Relaxed point defects in Li2Ga2SiTe2S4 (I-42d)

Each is one defect in a periodic cell, named by the atoms that it adds and removes. Nearby atoms may have rearranged, and its site needn't be the most stable one. Unless it was free, the lattice is the bulk crystal's, which may come from another functional.

Te in place of one Li atom (Ga16Li15S32Si8Te17, charge +2, atomic moments summing to 0.6 μB), loosely relaxed in r2SCAN:
88
Lattice="0 -12.0077 0 12.0077 0 0 -3.0019 3.0019 14.7176" pbc="T T T"
Si 6.041 -6.001 0.002
S 1.552 -10.86 0.924
S 4.517 -7.2 0.918
S 10.525 -7.234 0.927
S 1.534 -4.83 0.894
S 4.542 -1.198 0.875
S 7.557 -10.803 0.963
S 7.537 -4.828 0.979
S 10.532 -1.192 0.973
Li 0.336 -8.832 1.362
Li -0.186 -3.18 1.456
Li 5.942 -9.07 1.687
Li 5.963 -3.054 1.663
Ga 9.025 -6.059 2.245
Ga 3.033 -5.996 2.229
Ga 8.966 -0.097 2.234
Ga 3.065 -0.034 2.209
Te 1.541 -1.764 3.418
Te 10.526 -10.397 3.632
Te 7.477 -7.586 3.639
Te 1.462 -7.51 3.616
Te 10.56 -4.546 3.641
Te 4.567 -10.587 3.711
Te 4.58 -4.539 3.686
Te 7.398 -1.52 3.664
Ga 3.092 -8.931 4.988
Ga 8.876 -3.154 4.976
Ga 3.027 -3.066 5.113
Ga 8.956 -8.953 5.223
Li 6.031 -6.073 5.621
Li 0.039 -6.02 5.578
Li 6.032 -0.048 5.727
Te -0.107 0.117 5.696
S 4.495 -7.807 6.414
S 1.479 -4.198 6.442
S 7.452 -4.248 6.411
S 10.335 -1.974 6.4
S 4.443 -1.819 6.432
S 7.515 -10.214 6.48
S 1.517 -10.019 6.46
S 10.485 -7.735 6.455
Si 5.987 -9.008 7.389
Si -0.051 -3.047 7.373
Si 5.966 -3.022 7.36
Si -0.05 -8.873 7.487
S 1.076 -1.384 8.168
S 7.174 -7.473 8.283
S 1.221 -7.414 8.34
S 4.782 -4.509 8.32
S 7.166 -1.492 8.253
S 4.782 1.504 8.316
S -1.224 -4.489 8.377
S -1.216 1.652 8.475
Li 2.986 -2.929 8.989
Li 8.961 -2.97 9.149
Li 3.026 -8.954 9.192
Li 8.934 -8.908 9.226
Ga 5.994 -5.987 9.635
Ga 5.989 -0.008 9.623
Ga 0.015 -5.959 9.718
Ga -0.028 0.057 9.711
Te 7.509 -4.453 11.044
Te 4.473 -1.553 11.008
Te 7.493 1.53 11.042
Te -1.47 -7.553 11.092
Te 4.515 -7.528 11.057
Te 1.532 -4.376 11.054
Te -1.486 -1.565 11.061
Te 1.534 1.566 11.082
Ga 8.999 -6.016 12.446
Ga 9.003 -0.01 12.446
Ga 3.028 -5.955 12.452
Ga 3.046 0.009 12.473
Li 6.031 -8.984 12.929
Li 6.001 -2.979 12.934
Li 0.039 -9.001 13.08
Li 0.037 -2.989 13.079
S 1.867 -7.459 13.802
S 7.818 -7.498 13.8
S -1.802 -4.542 13.788
S 4.24 -4.493 13.779
S 1.853 -1.46 13.822
S 7.811 -1.49 13.8
S -1.812 1.471 13.777
S 4.264 1.512 13.767
Si 3.063 -8.993 14.694
Si -2.997 -3.019 14.699
Si -2.989 2.992 14.701

Te in place of one Li atom (Ga16Li15S32Si8Te17, charge -2, atomic moments summing to 0.6 μB), loosely relaxed in r2SCAN:
88
Lattice="0 -12.0077 0 12.0077 0 0 -3.0019 3.0019 14.7176" pbc="T T T"
Si 5.975 -6.021 0.028
Si 11.995 -5.892 0.01
Si 5.998 -0.043 0.031
S 1.697 -10.911 0.776
S 10.423 -7.036 0.855
S 7.479 -4.794 0.916
S 7.462 -10.887 0.984
S 4.472 -7.225 0.956
S 1.517 -4.781 1.004
S 4.527 -1.28 0.969
S 10.597 -1.199 0.962
Li 0.738 -8.765 1.287
Li 6.087 -8.984 1.814
Li 6.04 -3.018 1.836
Li 0.057 -2.961 1.892
Ga 3.045 -6.006 2.335
Ga 3.059 -0.064 2.287
Ga 8.907 -5.982 2.351
Ga 9.226 0.063 2.384
Te 10.524 -9.652 2.542
Te 4.559 -10.484 3.691
Te 1.474 -7.509 3.718
Te 10.525 -4.492 3.735
Te 7.496 -1.477 3.669
Te 7.378 -7.454 3.774
Te 4.652 -4.577 3.753
Te 1.48 -1.458 3.751
Te 10.757 0.561 4.672
Ga 3.043 -3.017 5.048
Ga 9.037 -9.307 5.069
Ga 2.987 -9.05 5.177
Ga 8.985 -2.981 5.164
Li 6.044 -0.001 5.62
Li -0.06 -6.028 5.725
Li 6.059 -6.077 5.771
S 10.562 -7.941 6.402
S 1.51 -4.207 6.384
S 4.511 -1.801 6.413
S 4.464 -7.828 6.475
S 7.489 -4.184 6.498
S 1.624 -10.249 6.55
S 10.433 -1.86 6.596
S 7.396 -10.249 6.694
Si 0.069 -9.057 7.372
Si 0.033 -3.034 7.376
Si 5.97 -2.981 7.405
Si 5.891 -9.041 7.498
S 1.243 -7.504 8.322
S -1.143 -4.57 8.311
S 7.102 -7.471 8.361
S 4.768 -4.48 8.362
S 1.238 -1.574 8.367
S 7.144 -1.488 8.378
S -1.115 1.508 8.429
S 4.664 1.516 8.5
Li 8.92 -9.096 8.771
Li 9.041 -2.991 8.92
Li 2.881 -9.044 9.205
Li 3.001 -3.019 9.25
Ga 0.031 -6.057 9.627
Ga 0.041 -0.06 9.641
Ga 5.971 -5.97 9.691
Ga 5.957 0.018 9.693
Te -1.553 -7.568 10.977
Te -1.528 -1.589 11.01
Te 7.522 1.589 11
Te 4.481 -7.541 11.093
Te 1.48 -4.498 11.101
Te 7.511 -4.405 11.057
Te 4.529 -1.573 11.144
Te 1.467 1.494 11.127
Ga 9.016 -5.996 12.413
Ga 9.026 0.036 12.383
Ga 2.969 -6.044 12.528
Ga 2.999 -0.023 12.516
Li -0.079 -8.952 12.972
Li 5.996 -9.026 12.993
Li -0.02 -3.009 12.962
Li 6.047 -3.037 13.149
S 7.866 -7.557 13.681
S 7.838 -1.41 13.732
S -1.772 1.462 13.718
S 1.775 -7.574 13.77
S -1.839 -4.473 13.816
S 4.168 -4.535 13.82
S 1.771 -1.537 13.782
S 4.211 1.463 13.795
Si -2.945 2.978 14.682

Te in place of one Ga atom (Ga15Li16S32Si8Te17, charge +3), relaxed in r2SCAN:
88
Lattice="0 -12.0077 0 12.0077 0 0 -3.0019 3.0019 14.7176" pbc="T T T"
Si 6.04 -11.994 0.022
Si 5.984 -5.965 0.008
Si 11.973 -6.019 0.05
S 1.56 -10.853 0.848
S 7.53 -10.783 0.94
S 4.446 -7.157 0.896
S 1.483 -4.814 0.945
S 4.524 -1.195 0.912
S 10.504 -1.203 0.908
S 10.482 -7.221 0.976
S 7.509 -4.807 0.952
Li 0.05 -9.021 1.696
Li 6.024 -8.94 1.716
Li -0.036 -3.027 1.75
Li 5.988 -3.012 1.769
Ga 3.035 -0.004 2.237
Ga 9.017 0.008 2.244
Ga 2.971 -5.992 2.292
Ga 9 -6.01 2.299
Te 4.578 -10.493 3.629
Te 10.583 -10.485 3.624
Te 1.452 -1.509 3.614
Te 1.417 -7.496 3.713
Te 7.436 -7.492 3.711
Te 4.551 -4.518 3.702
Te 10.574 -4.525 3.728
Te 7.446 -1.477 3.651
Ga 8.987 -9.053 5.045
Ga 3.015 -9.023 5.038
Ga 3.02 -2.951 5.046
Ga 8.99 -2.977 5.039
Li 0.001 -0.007 5.427
Li 5.996 0.012 5.581
Li 5.999 -6.002 5.654
Li -0.007 -6.008 5.752
S 1.53 -10.241 6.42
S 7.543 -10.248 6.41
S 4.488 -7.853 6.431
S 7.512 -4.147 6.425
S 4.464 -1.755 6.402
S 10.481 -1.77 6.422
S 10.442 -7.937 6.534
S 1.563 -4.079 6.523
Si 0.103 -8.981 7.33
Si 6.041 -9.043 7.321
Si -0.099 -3.035 7.327
Si 5.963 -2.955 7.319
S 7.219 -7.487 8.233
S -1.218 -4.582 8.249
S 4.794 -4.513 8.238
S 1.226 -7.441 8.258
S 1.187 -1.548 8.346
S 7.162 -1.491 8.297
S 4.843 1.497 8.3
S -1.179 1.538 8.352
Li 8.781 -3.26 8.62
Li 3.239 -8.738 8.665
Li 8.973 -8.893 9.154
Li 3.034 -3.118 9.167
Ga 6.018 -5.993 9.495
Ga 0.004 -6.009 9.645
Ga 5.999 -0.002 9.629
Te 0.004 -0.009 9.858
Te -1.863 -1.855 11.009
Te 4.491 -1.544 11.026
Te 7.516 1.538 11.018
Te 1.838 1.825 11.029
Te -1.483 -7.556 11.051
Te 4.584 -7.509 11.085
Te 1.481 -4.451 11.058
Te 7.461 -4.455 11.086
Ga 3.009 -5.968 12.478
Ga 9.008 -6.028 12.476
Ga 3.124 -0.002 12.539
Ga 8.879 -0.017 12.523
Li 6.089 -9.075 13.069
Li 5.918 -2.931 13.088
Li -0.098 -8.862 13.215
Li 0.092 -3.148 13.229
S 1.848 -7.518 13.733
S -1.796 1.423 13.743
S 7.826 -7.515 13.773
S -1.847 -4.504 13.776
S 4.176 -4.491 13.803
S 7.75 -1.512 13.838
S 1.795 -1.428 13.777
S 4.265 1.51 13.82
Si -2.985 2.963 14.686

Te in place of one Ga atom (Ga15Li16S32Si8Te17, charge +1), relaxed in r2SCAN:
88
Lattice="0 -12.0077 0 12.0077 0 0 -3.0019 3.0019 14.7176" pbc="T T T"
Si 0.004 -5.992 0.023
Si 6.01 -0.011 0.03
Si 11.976 -0.018 0.007
S 1.529 -10.86 0.904
S 4.501 -7.19 0.865
S 1.541 -4.826 0.94
S 7.515 -4.763 0.916
S 10.477 -1.2 0.943
S 7.498 -10.821 0.977
S 10.48 -7.146 0.953
S 4.509 -1.216 0.952
Li -0.053 -9.04 1.566
Li 0.058 -2.965 1.62
Li 5.973 -9.008 1.752
Li 6.009 -3.012 1.808
Ga 3.03 -6.044 2.273
Ga 8.978 -5.946 2.274
Ga 3.012 -0.029 2.285
Ga 9.003 0.005 2.285
Te 10.539 -10.449 3.631
Te 1.456 -7.622 3.557
Te 7.411 -7.459 3.649
Te 10.552 -4.392 3.588
Te 1.47 -1.565 3.643
Te 4.52 -10.523 3.713
Te 4.593 -4.557 3.678
Te 7.491 -1.482 3.737
Ga 2.917 -9.062 5.128
Ga 8.977 -8.943 5.051
Ga 3.018 -3.074 5.072
Ga 9.083 -2.95 5.147
Li 0 -6.018 5.233
Li -0.014 -0.009 5.403
Li 6.003 -0.003 5.598
Li 6.022 -6.016 5.706
S 10.482 -7.628 6.232
S 1.514 -4.399 6.233
S 7.472 -10.169 6.341
S 4.521 -1.834 6.345
S 4.408 -7.839 6.436
S 1.309 -10.173 6.477
S 7.59 -4.164 6.464
S -1.323 -1.852 6.503
Si 5.974 -9.014 7.319
Si -0.143 -8.811 7.331
Si 0.138 -3.216 7.346
Si 6.017 -2.983 7.331
S 7.165 -7.465 8.215
S 4.831 -4.529 8.236
S 1.168 -7.446 8.308
S -1.171 -4.593 8.311
S 7.196 -1.472 8.286
S 4.795 1.493 8.291
S -1.508 -10.031 8.401
S 1.505 -2.003 8.405
Li 9.006 -3.066 8.885
Li 3.017 -8.918 8.982
Te 0.033 0.027 9.286
Li 8.821 -8.697 9.44
Li 3.175 -3.305 9.466
Ga 6.011 -5.993 9.586
Ga 5.999 0.012 9.594
Ga -0.002 -6.021 9.687
Te 4.507 -7.534 11.015
Te 7.543 -4.451 10.99
Te -1.474 -1.571 11.027
Te 4.55 -1.529 11.066
Te 1.489 1.616 11.084
Te 7.459 1.554 11.065
Te -1.458 -7.543 11.189
Te 1.447 -4.49 11.184
Ga 9 0.034 12.432
Ga 3.032 -6.012 12.489
Ga 8.98 -5.992 12.481
Ga 3.022 -0.019 12.463
Li 5.984 -8.966 12.996
Li 6.053 -3.025 12.969
Li 0.113 -3.172 13.329
Li -0.125 -8.843 13.362
S 7.853 -1.507 13.718
S 4.189 1.522 13.738
S 1.841 -7.509 13.796
S 7.791 -7.483 13.816
S -1.839 -4.522 13.811
S 4.233 -4.491 13.77
S 1.816 -1.474 13.772
S -1.829 1.461 13.803
Si 3.035 -2.978 14.699

Te in place of one Ga atom (Ga15Li16S32Si8Te17, charge +2, atomic moments summing to 0.7 μB), relaxed in r2SCAN:
88
Lattice="0 -12.0077 0 12.0077 0 0 -3.0019 3.0019 14.7176" pbc="T T T"
Si 6.039 -11.994 0.028
Si 6.013 -5.979 0.011
Si 11.977 -6.02 0.048
Si 11.995 -0.027 0
S 1.537 -10.841 0.879
S 4.466 -7.175 0.892
S 1.501 -4.824 0.939
S 4.519 -1.19 0.924
S 7.523 -10.788 0.961
S 10.48 -7.213 0.979
S 7.516 -4.799 0.955
S 10.499 -1.204 0.954
Li 0.039 -9.003 1.669
Li 6.005 -8.97 1.699
Li -0.019 -3.029 1.73
Li 6.003 -3.004 1.757
Ga 2.997 -6.001 2.286
Ga 8.989 -6.004 2.296
Ga 3.024 0.001 2.253
Ga 9.01 0.008 2.27
Te 4.557 -10.489 3.649
Te 10.564 -10.47 3.633
Te 1.467 -1.522 3.623
Te 1.434 -7.515 3.673
Te 7.415 -7.493 3.689
Te 4.587 -4.525 3.682
Te 10.562 -4.508 3.693
Te 7.457 -1.492 3.672
Ga 8.972 -9.021 5.045
Ga 3.035 -2.99 5.038
Ga 2.989 -9.023 5.067
Ga 9.017 -2.976 5.071
Li 0.003 -0.002 5.445
Li -0.003 -6.015 5.627
Li 5.997 0.009 5.559
Li 6.005 -6.006 5.705
S 1.463 -10.207 6.415
S 7.513 -10.224 6.394
S 4.457 -7.848 6.449
S 10.446 -7.799 6.401
S 1.556 -4.221 6.375
S 4.494 -1.785 6.382
S 10.548 -1.804 6.42
S 7.549 -4.156 6.45
Si 6.015 -9.033 7.337
Si 0.01 -8.921 7.291
Si -0.005 -3.097 7.283
Si 5.989 -2.971 7.334
S 7.192 -7.48 8.239
S 4.813 -4.523 8.24
S 1.329 -1.693 8.245
S 1.191 -7.447 8.258
S -1.186 -4.568 8.254
S 7.177 -1.491 8.311
S 4.824 1.494 8.313
S -1.314 1.676 8.264
Li 3.167 -8.77 8.788
Li 8.854 -3.222 8.762
Li 8.947 -8.837 9.217
Li 3.063 -3.169 9.235
Ga 0.001 -6.006 9.646
Ga 6.007 -5.997 9.568
Ga 6 0 9.63
Te 0.014 0 9.679
Te 4.515 -7.534 11.024
Te 7.502 -4.455 11.024
Te 4.48 -1.531 11.04
Te 7.53 1.532 11.028
Te -1.471 -7.551 11.09
Te 1.463 -4.45 11.092
Te -1.643 -1.746 11.129
Te 1.638 1.758 11.154
Ga 3.028 -5.978 12.456
Ga 8.97 -6.023 12.461
Ga 3.071 0.002 12.54
Ga 8.936 -0.003 12.531
Li 6.033 -9.016 12.957
Li 5.98 -2.993 12.984
Li -0.115 -8.851 13.282
Li 0.1 -3.154 13.294
S 1.858 -7.508 13.75
S 7.799 -7.52 13.781
S -1.862 -4.519 13.783
S 4.201 -4.493 13.79
S 7.771 -1.515 13.816
S 1.811 -1.448 13.806
S -1.81 1.448 13.795
S 4.252 1.518 13.803

Te in place of one Si atom (Ga16Li16S32Si7Te17, charge +2), relaxed in r2SCAN:
88
Lattice="0 -12.0077 0 12.0077 0 0 -3.0019 3.0019 14.7176" pbc="T T T"
Si 0.003 -6.006 0.013
Te 0.006 -0.002 -0.001
S 7.505 -10.805 0.938
S 4.481 -7.19 0.926
S 7.533 -4.829 0.926
S 4.509 -1.202 0.941
S 10.512 -7.204 0.956
S 1.502 -4.81 0.96
S 1.651 -10.684 1.062
S 10.365 -1.322 1.057
Li 6.048 -8.943 1.666
Li 5.966 -3.068 1.659
Li -0.01 -8.895 1.92
Li 0.006 -3.119 1.923
Ga 3.018 -5.996 2.278
Ga 8.994 -6.023 2.28
Ga 3.138 -0.052 2.386
Ga 8.872 0.052 2.385
Te 10.548 -10.536 3.708
Te 4.614 -10.429 3.677
Te 1.479 -7.466 3.733
Te 7.442 -7.518 3.681
Te 10.533 -4.55 3.738
Te 4.569 -4.491 3.671
Te 7.394 -1.579 3.667
Te 1.462 -1.478 3.697
Ga 3.013 -8.994 5.128
Ga 8.999 -8.99 5.112
Ga 3.01 -3.019 5.099
Ga 8.988 -3.018 5.122
Li 5.999 -6.002 5.629
Li -0.006 -6.018 5.687
Li 0.006 -0.016 5.701
Li 6.012 0 5.7
S 1.521 -10.206 6.418
S 7.526 -10.196 6.436
S 4.5 -7.806 6.446
S 10.498 -7.825 6.432
S 1.506 -4.205 6.396
S 7.503 -4.2 6.445
S 4.483 -1.804 6.409
S 10.48 -1.82 6.426
Si 0.001 -3.015 7.341
Si 0.005 -9.021 7.361
Si 6.015 -9.001 7.373
Si 5.983 -2.997 7.359
S 1.192 -7.511 8.301
S 7.208 -7.493 8.309
S -1.185 -4.527 8.282
S 4.786 -4.504 8.288
S 1.202 -1.501 8.258
S 7.183 -1.483 8.281
S -1.187 1.471 8.288
S 4.82 1.495 8.304
Li 3.013 -9 9.034
Li 9.016 -9.014 9.019
Li 9.003 -3.004 8.965
Li 2.993 -2.998 9.095
Ga 0.024 -5.998 9.61
Ga 5.995 -5.99 9.592
Ga 0.016 -0.023 9.589
Ga 5.989 -0.011 9.62
Te -1.532 -7.54 11.009
Te 4.482 -7.533 10.995
Te 1.504 -4.452 11.039
Te 7.459 -4.388 11.008
Te -1.443 -1.622 11.007
Te 4.501 -1.557 11.04
Te 1.534 1.521 10.986
Te 7.546 1.535 11.01
Ga 9.048 -5.868 12.335
Ga 8.973 -0.14 12.334
Ga 3.001 -5.998 12.44
Ga 3.008 -0.011 12.447
Li 0.113 -8.973 12.786
Li 5.908 -9.038 12.797
Li 0.056 -3.038 13.018
Li 5.956 -2.969 13.022
S -1.659 1.36 13.648
S 7.677 -7.361 13.663
S 1.807 -7.506 13.761
S -1.797 -4.508 13.783
S 4.188 -4.53 13.789
S 1.817 -1.475 13.797
S 7.811 -1.498 13.783
S 4.202 1.5 13.764
Si 3.004 -9.006 14.705
Si 3.002 -3.005 14.716

Te in place of one Si atom (Ga16Li16S32Si7Te17, charge +1, atomic moments summing to 0.6 μB), relaxed in r2SCAN:
88
Lattice="0 -12.0077 0 12.0077 0 0 -3.0019 3.0019 14.7176" pbc="T T T"
Si 6.004 -6.016 0.013
Si 0.003 -6.011 0.075
S 1.605 -10.781 0.817
S 10.41 -1.214 0.803
S 7.492 -10.791 0.924
S 4.516 -7.231 0.948
S 7.501 -4.801 0.938
S 4.516 -1.204 0.935
S 10.49 -7.143 1.042
S 1.525 -4.889 1.05
Li 0.13 -2.925 1.517
Li -0.123 -9.092 1.556
Li 6.05 -8.961 1.806
Li 5.967 -3.05 1.764
Ga 9.001 0.025 2.234
Ga 3.029 -6.093 2.334
Ga 8.987 -5.932 2.324
Ga 3.012 -0.01 2.252
Te 10.593 -4.41 3.628
Te 1.421 -1.491 3.633
Te 7.466 -1.506 3.626
Te 4.547 -10.495 3.667
Te 10.578 -10.529 3.657
Te 1.424 -7.607 3.653
Te 7.463 -7.457 3.738
Te 4.559 -4.54 3.714
Ga 2.984 -9.036 5.124
Ga 9.022 -9.014 5.081
Ga 2.986 -2.999 5.057
Ga 9.023 -2.973 5.073
Li -0.034 -6.007 5.545
Li 6.049 -0.008 5.594
Li 5.995 -5.99 5.739
Li 0.015 -0.019 5.679
S 7.516 -10.194 6.414
S 10.521 -7.842 6.416
S 1.506 -4.223 6.366
S 7.525 -4.129 6.427
S 4.478 -1.769 6.359
S 1.532 -10.222 6.499
S 4.474 -7.845 6.458
S 10.493 -1.83 6.464
Si 0.019 -3.05 7.348
Si 5.977 -2.943 7.326
Si -0.016 -9.04 7.4
Si 6.031 -8.994 7.38
S 4.794 -4.486 8.228
S 7.22 -7.456 8.273
S -1.18 -4.569 8.271
S 1.219 -1.533 8.262
S 7.171 -1.429 8.266
S -1.218 1.451 8.306
S 1.126 -7.558 8.43
S 4.886 1.544 8.426
Li 9.014 -2.978 8.753
Li 3.014 -9 9.015
Li 8.994 -9.016 9.086
Li 3 -3.025 9.094
Ga 6.003 -5.951 9.578
Ga 0.001 -0.062 9.594
Ga -0.056 -6.024 9.697
Ga 6.065 0.023 9.707
Te 7.51 -4.303 10.877
Te -1.498 -1.7 10.9
Te 4.513 -7.52 10.992
Te 4.507 -1.541 11.048
Te 1.515 1.509 10.99
Te -1.69 -7.496 11.148
Te 1.495 -4.471 11.051
Te 7.674 1.498 11.167
Ga 3.014 -6.008 12.467
Ga 8.798 -5.819 12.505
Ga 9.205 -0.181 12.505
Ga 2.991 -0.011 12.486
Li -0.006 -3.014 13.001
Li 6.016 -2.995 13.026
Li 0.132 -9.309 13.167
Li 5.888 -8.73 13.159
S 1.806 -7.536 13.725
S 4.201 1.518 13.743
S -1.833 -4.481 13.784
S 4.207 -4.51 13.778
S 1.796 -1.507 13.792
S 7.844 -1.526 13.798
S 7.485 -6.942 13.992
S -1.484 0.932 14.004
Te 9.013 -8.998 14.186
Si 3.002 -9.005 14.705

Li in place of one S atom (Ga16Li17S31Si8Te16, charge +1), relaxed in r2SCAN:
88
Lattice="0 -12.0077 0 12.0077 0 0 -3.0019 3.0019 14.7176" pbc="T T T"
Si 0.06 -5.931 0.024
Si 5.91 -0.036 0.028
Si 0.373 -0.094 0.314
S 7.485 -10.873 0.926
S 10.489 -7.126 0.85
S 7.491 -4.814 0.928
S 4.333 -1.166 0.886
S 10.599 -1.199 0.94
S 1.532 -4.765 1.01
S 4.564 -7.177 1.112
Li 5.861 -3.029 1.633
Li 11.648 -9.036 1.707
Li 6.072 -9.051 1.836
Li -0.121 -3.112 1.84
Ga 2.458 -0.043 1.954
Ga 8.972 -6.006 2.269
Ga 9.009 -0.08 2.276
Ga 2.96 -5.968 2.383
Te 4.188 -10.58 3.379
Te 1.351 -7.556 3.604
Te 7.417 -1.587 3.608
Te 10.526 -10.578 3.705
Te 7.443 -7.531 3.686
Te 10.497 -4.559 3.735
Te 4.559 -4.501 3.745
Te 1.347 -1.601 3.708
Ga 2.907 -9.071 5.022
Ga 8.968 -9.046 5.106
Ga 2.987 -3 5.133
Ga 8.95 -3.025 5.121
Li 5.843 -0.008 5.346
Li -0.011 -6.063 5.624
Li 5.996 -6.057 5.709
Li -0.011 -0.087 5.666
S 7.411 -10.282 6.315
S 4.442 -7.914 6.335
S 1.443 -10.236 6.393
S 10.453 -7.838 6.414
S 1.477 -4.234 6.416
S 10.445 -1.846 6.442
S 7.477 -4.2 6.465
S 4.473 -1.8 6.464
Si 5.952 -9.08 7.314
Si -0.043 -9.03 7.346
Si -0.036 -3.045 7.349
Si 5.985 -2.993 7.413
S 7.148 -7.541 8.22
S 1.173 -7.524 8.266
S -1.222 -4.539 8.32
S 1.164 -1.52 8.25
S -1.242 1.501 8.311
S 4.792 1.466 8.344
S 4.806 -4.516 8.362
S 7.187 -1.512 8.375
Li 3.051 -8.95 9.072
Li 8.943 -3.079 9.096
Li 3.033 -2.931 9.104
Li 8.955 -9.004 9.159
Ga 6.008 -6.061 9.635
Ga -0.004 -6.036 9.595
Ga -0.012 -0.013 9.56
Ga 6.02 0.017 9.695
Te 1.588 1.47 10.932
Te 1.517 -4.481 11.003
Te -1.58 -1.494 10.95
Te -1.456 -7.594 11.06
Te 4.584 -7.626 11.118
Te 7.526 -4.552 11.118
Te 4.565 -1.592 11.11
Te 7.461 1.633 11.148
Ga 3.052 -6.018 12.381
Ga 9.113 -6.033 12.512
Ga 3.007 -0.058 12.457
Ga 9.038 0.083 12.455
Li -0.003 -2.831 12.707
Li 0.134 -9.196 12.782
Li 6.072 -3.051 13.112
Li 6.192 -9.022 13.502
S 1.769 -7.515 13.682
S -1.698 -4.39 13.704
S 4.173 -4.547 13.792
S 1.773 -1.53 13.793
S 7.883 -1.452 13.771
S -1.653 1.465 13.782
S 4.122 1.484 13.805
S 8.268 -7.391 14.217
Li 0.256 -5.703 14.525
Si 3.003 -3.018 14.71

Li in place of one S atom (Ga16Li17S31Si8Te16, charge +3), loosely relaxed in r2SCAN:
88
Lattice="0 -12.0077 0 12.0077 0 0 -3.0019 3.0019 14.7176" pbc="T T T"
Si 0.036 -6.084 0.032
Si 6.018 -6.04 0.005
Si 5.878 -0.032 0.01
S 10.106 -1.47 0.74
S 7.381 -10.825 0.936
S 10.488 -7.224 0.938
S 1.561 -4.906 0.936
S 7.548 -4.847 0.887
S 4.408 -1.237 0.988
S 4.576 -7.22 1.097
Li 0.091 -2.889 1.502
Li -0.322 -9.184 1.647
Li 5.985 -3.091 1.708
Li 6.233 -8.867 1.858
Ga 8.868 -0.114 2.218
Ga 9.051 -5.958 2.284
Ga 2.98 -6.046 2.383
Ga 3.534 -0.246 2.814
Te 10.502 -10.677 3.628
Te 1.455 -7.738 3.569
Te 10.604 -4.397 3.602
Te 4.535 -4.518 3.736
Te 7.356 -1.56 3.703
Te 1.47 -1.417 3.682
Te 4.818 -10.402 3.843
Te 7.543 -7.414 3.78
Ga 9.065 -9.04 5.076
Ga 8.993 -3.013 5.096
Ga 3.049 -9.009 5.173
Ga 2.979 -3.025 5.153
Li 0.006 -6.058 5.411
Li 6.033 -5.952 5.772
Li 0.002 0.002 5.784
Li 6.187 -0.035 5.881
S 10.584 -7.861 6.37
S 1.469 -4.268 6.354
S 4.463 -1.763 6.43
S 10.496 -1.842 6.414
S 1.606 -10.236 6.479
S 7.606 -10.133 6.542
S 4.513 -7.783 6.48
S 7.517 -4.111 6.545
Si -0.01 -3.066 7.325
Si 0.066 -9.037 7.361
Si 6.052 -8.936 7.422
Si 5.951 -2.924 7.426
S 1.223 -1.565 8.23
S -1.152 1.433 8.224
S 1.215 -7.529 8.345
S 7.203 -7.388 8.322
S -1.201 -4.559 8.282
S 4.756 -4.449 8.335
S 7.145 -1.398 8.382
S 4.882 1.577 8.429
Li 9.085 -8.905 8.728
Li 8.872 -3.148 8.87
Li 2.962 -9.066 9.087
Li 2.976 -2.987 9.241
Ga 0.023 -0.082 9.535
Ga -0.023 -6.036 9.605
Ga 5.962 -5.938 9.64
Ga 5.923 0.031 9.771
Te -1.582 -7.622 10.945
Te -1.522 -1.675 10.86
Te 4.484 -7.568 11.004
Te 1.473 1.46 10.994
Te 1.381 -4.474 11.13
Te 7.453 -4.419 11.077
Te 4.518 -1.567 11.169
Te 7.618 1.588 11.321
Ga 8.933 -6.08 12.342
Ga 2.967 -6.037 12.383
Ga 9.19 -0.183 12.428
Ga 2.93 -0.036 12.48
Li -0.117 -9.15 12.741
Li -0.134 -2.814 12.955
Li 5.999 -3.055 13.149
Li 5.563 -8.29 13.432
S 1.674 -7.599 13.646
S -1.822 -4.618 13.723
S 7.915 -1.589 13.74
S 4.082 1.562 13.718
S 4.145 -4.599 13.791
S 1.774 -1.534 13.842
S -1.913 1.463 13.89
Si 8.186 2.411 13.878
S 7.911 -7.492 13.991
Li 0.347 -5.632 14.296
